Relaxed structures from a DFT study of interstitial H near the interface of SiO2 on 4H-SiC(1-100)

They can include metastable forms and reference structures, such as a clean host or a free molecule. Learned potentials proposed many of the starting structures, and made any amorphous part.

A periodic cell (C80H5O69Si112, charge -1), relaxed in r2SCAN:
266
Lattice="12.3112 0 0 0 10.0772 0 -0.1149 0.7693 25.09" pbc="T T T"
C 4.62 7.195 0.144
Si 7.634 5.168 0.18
Si 4.541 5.279 0.158
C 7.769 7.074 0.202
C 1.507 7.191 0.238
H 3.057 10.037 0.168
Si 10.764 5.15 0.344
Si 1.494 5.3 0.311
C 10.752 7.042 0.363
C 6.087 4.579 1.044
Si 6.112 2.696 1.134
Si 3.043 2.788 1.115
C 9.167 4.547 1.119
Si 3.074 7.769 1.127
Si 6.175 7.775 1.053
Si 0 2.659 1.156
Si 9.2 2.703 1.222
C 0.004 4.545 1.169
C 3.053 4.682 1.174
Si 9.226 7.763 1.196
Si 12.294 7.768 1.177
C 3.062 9.637 1.191
C 12.251 9.647 1.186
C 6.183 9.659 1.154
C 9.208 9.659 1.173
Si 1.518 0.202 2.037
Si 4.61 0.21 2.022
C 1.547 2.095 2.023
C 4.568 2.108 1.999
Si 7.68 0.196 2.088
Si 10.739 0.193 2.093
C 7.649 2.092 2.063
C 10.759 2.088 2.066
C 6.165 7.123 2.848
Si -0.01 5.209 2.946
Si 6.128 5.223 2.873
Si 9.197 5.219 2.913
Si 3.069 5.257 2.941
C -0.008 7.111 2.934
C 3.076 7.146 2.91
C 9.223 7.116 2.943
Si 1.536 2.715 3.812
Si 4.592 2.718 3.8
Si 7.669 2.713 3.83
Si 10.759 2.711 3.833
C 1.537 4.604 3.827
C 4.607 4.608 3.803
C 7.661 4.602 3.796
C 10.745 4.599 3.808
Si 7.681 7.743 3.811
Si 10.765 7.74 3.834
Si 1.536 7.755 3.818
Si 4.623 7.76 3.784
C 1.522 9.643 3.813
C 4.616 9.649 3.8
C 7.686 9.632 3.841
C 10.754 9.629 3.846
Si -0.01 0.193 4.717
Si 3.069 0.193 4.7
Si 6.143 0.196 4.712
Si 9.221 0.191 4.734
C -0.007 2.09 4.699
C 3.066 2.089 4.698
C 6.131 2.09 4.694
C 9.217 2.088 4.713
Si 1.536 5.234 5.605
Si 4.616 5.235 5.59
Si 7.678 5.233 5.59
Si 10.756 5.232 5.595
C 1.539 7.13 5.594
C 4.622 7.132 5.568
C 7.685 7.126 5.583
C 10.766 7.125 5.6
Si -0.011 2.717 6.478
Si 3.068 2.715 6.478
Si 6.147 2.716 6.473
Si 9.227 2.716 6.496
C -0.009 4.605 6.466
C 3.081 4.605 6.492
C 6.144 4.603 6.476
C 9.219 4.604 6.479
Si -0.005 7.752 6.491
Si 3.083 7.75 6.482
Si 6.155 7.753 6.48
Si 9.225 7.751 6.489
C -0.006 9.64 6.485
C 3.071 9.64 6.476
C 6.152 9.642 6.48
C 9.23 9.641 6.497
C 4.61 2.088 7.341
C 1.522 2.088 7.356
C 7.683 2.094 7.364
C 10.775 2.096 7.38
Si 1.529 10.271 7.374
Si 4.612 10.269 7.364
Si 7.691 10.276 7.381
Si 10.773 10.278 7.387
Si -0.015 5.234 8.25
C 6.165 7.126 8.246
Si 3.087 5.231 8.29
Si 6.16 5.231 8.268
Si 9.229 5.231 8.277
C -0.006 7.13 8.261
C 3.089 7.127 8.266
C 9.229 7.13 8.254
Si 1.514 2.707 9.134
Si 4.622 2.716 9.107
C 1.518 4.597 9.13
C 7.679 4.615 9.149
C 10.786 4.618 9.144
Si 1.535 7.752 9.146
C 4.621 9.626 9.129
C 7.701 9.644 9.147
Si 7.696 2.731 9.151
Si 10.775 2.732 9.176
C 4.637 4.603 9.189
Si 4.646 7.739 9.153
Si 7.699 7.752 9.159
Si 10.757 7.758 9.157
C 1.527 9.639 9.15
C 10.781 9.649 9.155
C 3.077 2.058 9.936
C 6.134 2.088 9.992
C 9.232 2.095 10.019
Si 3.083 10.237 10.017
Si 6.155 10.279 10.012
Si 9.244 10.302 10.038
C 0.012 2.105 10.101
Si -0.005 10.28 10.075
Si 1.496 5.239 10.899
C 1.535 7.133 10.92
C 4.683 7.119 10.943
C 7.705 7.145 10.936
C 10.739 7.151 10.934
Si 4.681 5.224 11.024
Si 7.746 5.226 10.975
Si 10.719 5.237 10.967
Si 3.059 2.707 11.646
C 3.036 4.597 11.742
Si 6.104 2.698 11.763
Si 9.252 2.788 11.803
C 9.248 4.598 11.751
Si 3.121 7.702 11.776
Si -0.032 7.763 11.777
Si 6.204 7.804 11.831
Si 9.219 7.828 11.826
C 3.097 9.574 11.798
C 6.16 9.684 11.777
C 9.252 9.704 11.81
Si 0.004 2.759 11.926
C -0.03 4.649 11.879
C -0.006 9.625 11.867
C 6.234 4.566 11.954
C 7.662 2.128 12.626
C 1.628 2.033 12.667
C 4.534 2.107 12.651
C 10.763 2.093 12.71
Si 1.577 10.209 12.678
Si 4.614 10.287 12.672
Si 7.693 10.334 12.672
Si 10.774 10.305 12.772
O 3.236 6.931 13.236
O 12.176 7.109 13.28
Si 2.898 5.344 13.441
H 8.952 5.304 13.543
O 6.408 7.458 13.453
O 9.06 7.594 13.458
Si -0.001 5.505 13.558
H 10.698 2.478 13.737
Si 6.997 4.434 13.768
O 7.464 2.842 13.88
O 2.112 2.426 14.01
H 4.636 9.807 14.072
Si 3.739 2.774 14.194
O 1.464 5.265 14.172
O 8.236 5.371 14.216
O 1.713 9.667 14.205
O 7.656 9.67 14.167
Si 7.711 8.027 14.298
O 3.801 4.398 14.367
O 10.819 9.836 14.354
O 11.294 5.072 14.748
O 6.053 4.619 15.041
O 4.267 2.163 15.582
Si 1.721 8.962 15.65
O 2.765 7.713 15.765
O 7.638 7.784 15.899
O 0.196 8.489 15.947
Si 11.154 9.393 15.875
Si 11.262 4.664 16.313
O 10.96 3.073 16.421
Si 5.945 5.049 16.562
O 5.049 6.406 16.606
O 9.93 8.646 16.597
O 2.202 10.072 16.749
O 11.474 0.588 16.81
Si 3.925 7.507 16.891
Si 4.108 2.839 17.047
O 2.839 3.842 17.069
O 0.369 4.925 17.093
O 10.083 5.437 17.078
O 7.406 5.197 17.163
Si 8.468 8.32 17.207
O 4.536 9.014 17.181
O 5.33 3.81 17.421
Si 11.622 2.021 17.457
O 0.848 2.426 17.75
Si 1.435 3.937 17.826
Si 3.463 10.121 17.772
O 7.746 9.615 17.935
O 4.007 1.546 18.02
Si 8.739 5.5 17.967
O 3.142 7.077 18.253
O 8.597 7.104 18.316
O 10.938 2.139 18.915
O 8.823 4.346 19.13
O 3.037 9.554 19.236
O 1.719 4.374 19.36
Si 7.987 10.18 19.468
Si 3.257 7.981 19.591
O 9.559 9.758 19.599
O 7.858 1.762 19.769
O 4.765 7.774 20.137
Si 8.515 3.234 20.3
O 11.664 8.141 20.369
O 6.979 9.296 20.442
Si 11.229 2.155 20.51
O 2.055 7.53 20.545
Si 10.638 9.365 20.732
Si 1.15 4.336 20.871
O 0.159 3.064 20.994
Si 6.074 8.054 21.042
O 11.5 10.713 21.017
O 9.861 2.787 21.096
O 0.312 5.715 21.114
Si 0.562 7.318 21.113
O 6.895 6.659 21.218
O 7.749 4.171 21.428
O 2.398 4.142 21.93
O 9.64 8.992 21.94
Si 7.775 5.644 22.145
O 9.213 6.436 22.325
O 5.477 8.337 22.511
O 0.584 7.905 22.606
Si 9.349 7.897 23.058
O 2.935 8.965 23.106
Si 2.736 4.512 23.474
Si 1.408 8.798 23.649
Si 4.476 8.93 23.607
O 4.093 5.42 23.733
O 7.305 5.474 23.703
O 0.78 10.317 23.68
O 4.976 10.494 23.73
O 7.657 0.904 23.852
O 10.507 0.879 23.883
O 1.462 5.435 23.898
O 7.975 8.245 23.895
H 10.705 5.506 24.021
O 10.626 8.132 24.035
Si 11.994 1.048 24.562
Si 6.182 1.118 24.551
Si 9.082 1.211 24.596
O 2.862 3.268 24.553
O 5.969 2.728 24.741
O -0.081 2.668 24.761
O 9.09 2.834 24.808

A periodic cell (C80H5O69Si112, net moment 1 μB), relaxed in r2SCAN:
266
Lattice="12.3112 0 0 0 10.0772 0 -0.1149 0.7693 25.09" pbc="T T T"
Si 7.627 5.169 0.185
Si 4.532 5.28 0.172
C 7.763 7.073 0.206
C 1.492 7.185 0.237
C 4.607 7.194 0.158
H 3.038 10.031 0.173
Si 10.753 5.146 0.349
Si 1.482 5.295 0.312
C 10.745 7.038 0.373
Si 6.1 2.694 1.136
Si 3.03 2.785 1.121
C 9.156 4.543 1.127
C 6.079 4.578 1.051
Si 3.058 7.765 1.13
Si 6.165 7.775 1.054
Si 9.188 2.699 1.225
Si 12.299 2.653 1.158
C 12.304 4.539 1.174
C 3.038 4.678 1.183
Si 9.217 7.761 1.198
Si 12.284 7.763 1.183
C 3.046 9.633 1.197
C 12.237 9.641 1.192
C 6.17 9.658 1.159
C 9.195 9.656 1.178
Si 1.502 0.197 2.041
Si 4.596 0.206 2.021
C 1.532 2.09 2.03
C 4.555 2.104 2.003
Si 7.668 0.192 2.088
Si 10.726 0.189 2.095
C 7.637 2.089 2.067
C 10.746 2.084 2.071
Si 6.113 5.22 2.874
Si 9.184 5.215 2.914
Si 12.286 5.204 2.948
Si 3.048 5.253 2.946
C 3.056 7.141 2.918
C 6.151 7.119 2.853
C 9.21 7.111 2.949
C 12.289 7.104 2.943
Si 1.516 2.709 3.815
Si 4.574 2.712 3.797
Si 7.654 2.708 3.828
Si 10.744 2.706 3.834
C 1.514 4.598 3.841
C 4.588 4.603 3.804
C 7.647 4.596 3.8
C 10.73 4.593 3.816
Si 1.516 7.75 3.824
Si 7.667 7.738 3.811
Si 10.75 7.735 3.836
Si 4.606 7.755 3.782
C 1.502 9.638 3.821
C 4.598 9.643 3.803
C 7.671 9.626 3.845
C 10.738 9.624 3.853
Si 3.05 0.186 4.698
Si 6.126 0.189 4.707
Si 9.205 0.184 4.733
Si 12.282 0.187 4.722
C 3.046 2.083 4.699
C 6.114 2.083 4.691
C 9.202 2.082 4.717
C 12.284 2.084 4.71
Si 1.507 5.228 5.615
Si 4.59 5.229 5.582
Si 7.66 5.228 5.585
Si 10.738 5.227 5.596
C 1.512 7.123 5.608
C 4.599 7.126 5.571
C 7.669 7.12 5.589
C 10.747 7.118 5.609
Si 3.043 2.707 6.472
Si 6.124 2.706 6.46
Si 9.209 2.707 6.492
Si 12.277 2.708 6.484
C 3.054 4.598 6.494
C 6.121 4.594 6.464
C 9.205 4.597 6.482
C 12.269 4.598 6.497
Si -0.03 7.744 6.503
Si 3.059 7.744 6.482
Si 6.134 7.747 6.472
Si 9.208 7.745 6.49
C -0.03 9.632 6.498
C 3.047 9.633 6.479
C 6.131 9.634 6.48
C 9.213 9.633 6.504
C 4.588 2.079 7.329
C 1.497 2.081 7.359
C 7.664 2.082 7.355
C 10.75 2.09 7.397
Si 1.507 10.263 7.376
Si 4.589 10.261 7.355
Si 7.671 10.265 7.372
Si 10.751 10.267 7.397
Si 6.122 5.226 8.234
C 6.143 7.118 8.243
Si 3.055 5.224 8.281
Si 9.208 5.229 8.264
Si 12.262 5.227 8.282
C -0.038 7.12 8.289
C 3.062 7.119 8.269
C 9.21 7.123 8.269
Si 1.487 2.698 9.13
Si 4.593 2.706 9.082
Si 7.663 2.709 9.124
C 7.656 4.596 9.099
Si 4.621 7.733 9.143
C 4.595 9.617 9.123
C 7.679 9.635 9.146
Si 10.752 2.714 9.188
C 1.49 4.588 9.15
C 4.609 4.595 9.168
C 10.728 4.606 9.212
Si 1.514 7.744 9.155
Si 7.673 7.75 9.151
Si 10.731 7.749 9.185
C 1.501 9.63 9.157
C 10.756 9.638 9.177
C 3.053 2.048 9.917
C 6.109 2.072 9.962
C 9.196 2.081 10.024
Si 3.06 10.228 10.012
Si 6.128 10.265 9.997
Si 9.216 10.275 10.048
C -0.015 2.097 10.111
Si -0.024 10.27 10.088
Si 7.648 5.236 10.847
Si 1.486 5.234 10.918
C 1.519 7.125 10.933
C 4.664 7.114 10.931
C 7.676 7.134 10.936
Si 4.649 5.221 10.982
Si 10.72 5.257 11.02
C 10.711 7.151 10.996
Si 3.037 2.699 11.616
Si 6.067 2.678 11.716
C 3.036 4.587 11.747
Si 9.211 2.686 11.798
C 9.123 4.563 11.777
Si 3.11 7.698 11.778
Si -0.029 7.761 11.813
Si 6.171 7.803 11.837
C 3.073 9.568 11.798
C 6.137 9.677 11.765
C 9.219 9.696 11.838
Si -0.014 2.75 11.931
C -0.041 4.645 11.925
C 6.208 4.551 11.86
Si 9.17 7.82 11.869
C -0.021 9.624 11.888
C 4.517 2.09 12.594
C 7.604 2.119 12.633
C 1.613 2.047 12.654
C 10.735 2.085 12.722
Si 1.567 10.219 12.695
Si 4.591 10.276 12.657
Si 7.647 10.332 12.675
Si 10.759 10.287 12.798
O 8.701 4.945 13.15
O 3.284 6.927 13.234
O -0.061 7.09 13.312
Si 7.156 4.451 13.525
Si 2.997 5.334 13.454
O 6.371 7.503 13.471
O 8.95 7.564 13.497
Si 0.091 5.49 13.612
H 10.667 2.478 13.746
O 7.308 2.837 13.888
O 2.126 2.519 13.955
Si 3.77 2.773 14.13
H 4.625 9.82 14.062
O 1.571 5.24 14.198
O 1.714 9.712 14.227
O 7.604 9.729 14.193
O 4.014 4.402 14.325
Si 7.646 8.1 14.343
O 10.808 9.811 14.368
O 11.395 5.035 14.789
O 6.654 5.131 14.866
H 10.529 7.198 15.115
O 4.207 2.08 15.496
O 2.797 7.746 15.746
Si 1.759 9.001 15.675
O 7.676 7.83 15.938
Si 11.191 9.413 15.901
O 0.238 8.512 15.982
Si 11.34 4.686 16.371
Si 6.116 5.17 16.387
O 11.015 3.107 16.483
O 5.085 6.421 16.457
O 11.597 0.643 16.744
O 9.941 8.8 16.7
Si 3.993 7.535 16.835
O 2.286 10.106 16.752
Si 4.204 2.848 16.923
O 5.497 3.79 16.962
O 2.967 3.879 17.087
O 0.459 4.95 17.127
O 10.132 5.472 17.087
O 4.629 9.036 17.099
O 7.429 5.284 17.272
Si 8.492 8.382 17.27
Si 11.722 2.038 17.469
O 0.951 2.451 17.73
Si 3.591 10.159 17.726
Si 1.546 3.955 17.834
O 4.173 1.583 17.942
Si 8.807 5.549 18.018
O 7.724 9.644 17.994
O 3.26 7.108 18.222
O 8.68 7.158 18.355
O 11.041 2.104 18.925
O 8.903 4.377 19.156
O 3.185 9.601 19.195
O 1.824 4.372 19.369
Si 8.001 10.218 19.52
Si 3.332 8.021 19.563
O 9.576 9.802 19.626
O 7.884 1.802 19.794
O 4.812 7.784 20.159
Si 8.568 3.259 20.319
O 11.683 8.16 20.345
Si 11.291 2.156 20.525
O 2.077 7.611 20.468
O 7.005 9.332 20.504
Si 10.665 9.38 20.742
Si 1.211 4.349 20.864
O 0.215 3.081 20.989
O 9.919 2.798 21.092
O 0.382 5.739 21.063
Si 0.602 7.348 21.068
Si 6.107 8.072 21.079
O 11.538 10.717 21.053
O 6.938 6.681 21.235
O 7.791 4.186 21.439
O 2.439 4.151 21.938
O 9.67 8.986 21.946
Si 7.804 5.654 22.161
O 9.244 6.433 22.351
O 5.491 8.326 22.546
O 0.611 7.903 22.574
Si 9.376 7.899 23.07
O 2.934 8.962 23.113
Si 2.744 4.511 23.486
Si 1.403 8.793 23.644
Si 4.471 8.927 23.619
O 7.311 5.475 23.71
O 0.771 10.309 23.685
O 4.963 10.494 23.737
O 4.095 5.422 23.751
O 7.646 0.901 23.857
O 10.495 0.874 23.888
O 1.458 5.424 23.902
O 7.999 8.248 23.905
H 10.697 5.497 24.029
O 10.654 8.133 24.047
Si 11.984 1.04 24.563
Si 6.17 1.118 24.553
Si 9.07 1.208 24.599
O 2.859 3.264 24.563
O 5.959 2.728 24.746
O -0.092 2.66 24.766
O 9.08 2.83 24.812

A periodic cell (C80H5O69Si112, net moment 1 μB), relaxed in r2SCAN:
266
Lattice="12.3112 0 0 0 10.0772 0 -0.1149 0.7693 25.09" pbc="T T T"
C 4.62 7.197 0.142
Si 7.636 5.171 0.174
Si 4.544 5.282 0.156
C 7.77 7.077 0.198
C 1.508 7.192 0.235
H 3.056 10.038 0.165
Si 10.765 5.153 0.336
Si 1.496 5.302 0.305
C 10.753 7.045 0.359
C 6.09 4.582 1.041
Si 6.176 7.778 1.047
Si 6.113 2.698 1.128
Si 3.045 2.79 1.111
C 9.168 4.549 1.115
Si 3.075 7.771 1.121
Si 0.001 2.661 1.15
Si 9.201 2.705 1.216
C 0.005 4.546 1.163
C 3.054 4.684 1.171
Si 9.227 7.766 1.189
Si 12.295 7.77 1.171
C 3.062 9.639 1.189
C 12.251 9.649 1.183
C 6.184 9.662 1.151
C 9.209 9.661 1.169
Si 1.517 0.204 2.031
Si 4.611 0.212 2.014
C 1.547 2.096 2.021
C 4.569 2.11 1.997
Si 7.681 0.198 2.08
Si 10.74 0.195 2.086
C 7.65 2.094 2.06
C 10.76 2.09 2.063
C 6.166 7.125 2.845
Si -0.009 5.21 2.937
Si 6.129 5.225 2.865
Si 9.198 5.221 2.904
Si 3.069 5.259 2.934
C -0.008 7.112 2.932
C 3.076 7.147 2.908
C 9.224 7.117 2.939
Si 1.535 2.716 3.806
Si 4.591 2.719 3.792
Si 7.669 2.715 3.822
Si 10.76 2.712 3.826
C 1.536 4.605 3.825
C 4.607 4.609 3.798
C 7.662 4.603 3.792
C 10.746 4.6 3.805
Si 7.681 7.744 3.803
Si 10.766 7.741 3.826
Si 1.534 7.757 3.811
Si 4.623 7.761 3.776
C 1.521 9.645 3.811
C 4.615 9.65 3.797
C 7.686 9.633 3.838
C 10.754 9.63 3.844
Si -0.011 0.194 4.71
Si 3.068 0.194 4.691
Si 6.143 0.196 4.703
Si 9.221 0.191 4.726
C -0.009 2.09 4.699
C 3.064 2.09 4.694
C 6.132 2.09 4.689
C 9.218 2.089 4.711
Si 1.535 5.235 5.597
Si 4.614 5.236 5.578
Si 7.678 5.234 5.578
Si 10.757 5.234 5.585
C 1.536 7.13 5.594
C 4.62 7.133 5.565
C 7.686 7.127 5.581
C 10.766 7.125 5.599
Si -0.012 2.716 6.473
Si 3.065 2.715 6.468
Si 6.145 2.714 6.461
Si 9.227 2.715 6.487
C -0.011 4.604 6.466
C 3.079 4.606 6.488
C 6.144 4.602 6.467
C 9.221 4.604 6.473
Si -0.007 7.753 6.486
Si 3.081 7.751 6.474
Si 6.154 7.754 6.469
Si 9.225 7.752 6.48
C -0.009 9.641 6.485
C 3.068 9.64 6.473
C 6.151 9.642 6.477
C 9.23 9.641 6.496
C 4.609 2.088 7.332
C 1.519 2.089 7.354
C 7.684 2.092 7.36
C 10.771 2.095 7.385
Si 1.528 10.272 7.368
Si 4.609 10.27 7.353
Si 7.691 10.274 7.371
Si 10.771 10.277 7.383
Si -0.007 5.235 8.239
Si 6.151 5.232 8.244
C 6.164 7.126 8.242
Si 3.085 5.232 8.278
Si 9.231 5.235 8.257
C -0.009 7.13 8.267
C 3.086 7.127 8.264
C 9.229 7.13 8.256
Si 1.512 2.707 9.126
Si 4.616 2.715 9.09
Si 7.689 2.721 9.136
C 1.519 4.598 9.133
C 7.68 4.61 9.124
C 10.785 4.614 9.14
Si 4.643 7.741 9.142
Si 1.536 7.753 9.143
Si 7.695 7.754 9.145
C 1.524 9.639 9.15
C 4.617 9.626 9.123
C 7.699 9.642 9.145
Si 10.776 2.723 9.175
C 4.636 4.603 9.179
Si 10.756 7.761 9.156
C 10.779 9.648 9.162
C 3.074 2.057 9.926
C 6.13 2.086 9.978
C 9.223 2.084 10.03
Si 3.081 10.237 10.01
Si 6.148 10.277 10
Si 9.241 10.284 10.039
C 0.009 2.106 10.104
Si -0.003 10.281 10.075
Si 1.51 5.242 10.901
Si 7.691 5.241 10.91
Si 10.786 5.261 10.933
C 1.537 7.135 10.923
C 4.682 7.121 10.934
C 7.699 7.145 10.936
Si 4.674 5.227 11.002
C 10.738 7.157 10.955
Si 3.057 2.706 11.63
C 9.247 4.536 11.557
Si 6.092 2.693 11.739
C 3.048 4.596 11.742
Si 9.244 2.723 11.819
Si 3.124 7.704 11.777
Si -0.017 7.772 11.788
Si 6.189 7.81 11.826
Si 9.203 7.824 11.832
C 3.094 9.575 11.796
C 6.156 9.683 11.77
C 9.246 9.694 11.832
Si 0.009 2.758 11.925
C 6.24 4.566 11.921
C -0.02 4.654 11.895
C -0.004 9.631 11.872
C 4.532 2.104 12.625
C 7.633 2.13 12.64
C 1.629 2.041 12.66
C 10.764 2.092 12.725
Si 1.582 10.216 12.685
Si 4.607 10.288 12.664
Si 7.676 10.342 12.658
Si 10.782 10.297 12.788
O 3.267 6.931 13.233
O 12.202 7.113 13.29
Si 2.947 5.341 13.447
O 6.399 7.479 13.46
O 8.979 7.515 13.485
Si 0.046 5.514 13.581
Si 7.03 4.425 13.701
H 10.704 2.477 13.753
H 8.824 5.905 13.79
O 7.297 2.797 13.902
O 8.538 4.982 13.907
O 2.12 2.457 13.99
H 4.64 9.818 14.066
Si 3.753 2.767 14.172
O 1.515 5.261 14.177
O 1.72 9.689 14.213
O 7.652 9.72 14.174
Si 7.653 8.103 14.326
O 3.88 4.391 14.353
O 10.813 9.809 14.357
O 11.339 5.096 14.766
O 6.18 4.923 14.94
O 4.265 2.135 15.55
Si 1.743 8.984 15.664
O 2.794 7.74 15.758
O 7.64 7.798 15.905
Si 11.17 9.395 15.889
O 0.217 8.501 15.954
Si 11.302 4.678 16.331
O 10.99 3.089 16.422
Si 6 5.121 16.512
O 5.07 6.441 16.643
O 9.938 8.646 16.594
O 11.484 0.605 16.795
O 2.226 10.095 16.758
Si 3.939 7.541 16.904
Si 4.146 2.849 17.003
O 2.886 3.86 17.064
O 0.412 4.934 17.1
O 7.46 5.213 17.129
O 10.12 5.459 17.084
Si 8.483 8.332 17.228
O 4.561 9.044 17.179
O 5.403 3.811 17.258
Si 11.654 2.033 17.456
O 0.886 2.43 17.725
Si 1.478 3.939 17.826
Si 3.495 10.153 17.777
O 7.756 9.625 17.937
O 4.057 1.577 18.002
Si 8.773 5.506 17.975
O 3.136 7.124 18.254
O 8.611 7.111 18.321
O 10.976 2.147 18.912
O 8.84 4.348 19.125
O 3.072 9.597 19.243
O 1.759 4.363 19.359
Si 7.998 10.191 19.477
Si 3.268 8.019 19.599
O 9.571 9.767 19.594
O 7.871 1.772 19.768
O 4.776 7.79 20.132
Si 8.531 3.24 20.303
O 11.668 8.147 20.364
O 6.99 9.304 20.444
Si 11.251 2.162 20.512
O 2.062 7.574 20.547
Si 10.648 9.373 20.732
Si 1.176 4.34 20.867
O 0.179 3.072 20.993
Si 6.083 8.062 21.044
O 11.513 10.719 21.018
O 9.879 2.794 21.089
O 0.341 5.723 21.09
Si 0.571 7.329 21.108
O 6.902 6.666 21.213
O 7.762 4.179 21.422
O 2.418 4.145 21.928
O 9.645 9.001 21.937
Si 7.782 5.651 22.141
O 9.219 6.444 22.322
O 5.482 8.341 22.512
O 0.583 7.901 22.606
Si 9.353 7.905 23.055
O 2.936 8.964 23.103
Si 2.746 4.513 23.473
Si 1.409 8.799 23.645
Si 4.476 8.932 23.603
O 4.101 5.422 23.734
O 7.309 5.477 23.698
O 0.782 10.317 23.677
O 4.974 10.497 23.728
O 7.657 0.907 23.848
O 10.507 0.882 23.878
O 1.468 5.433 23.894
O 7.979 8.251 23.892
H 10.707 5.507 24.015
O 10.629 8.139 24.033
Si 6.181 1.121 24.545
Si 11.995 1.05 24.555
Si 9.082 1.214 24.59
O 2.867 3.268 24.552
O 5.97 2.731 24.738
O -0.08 2.669 24.757
O 9.091 2.836 24.804
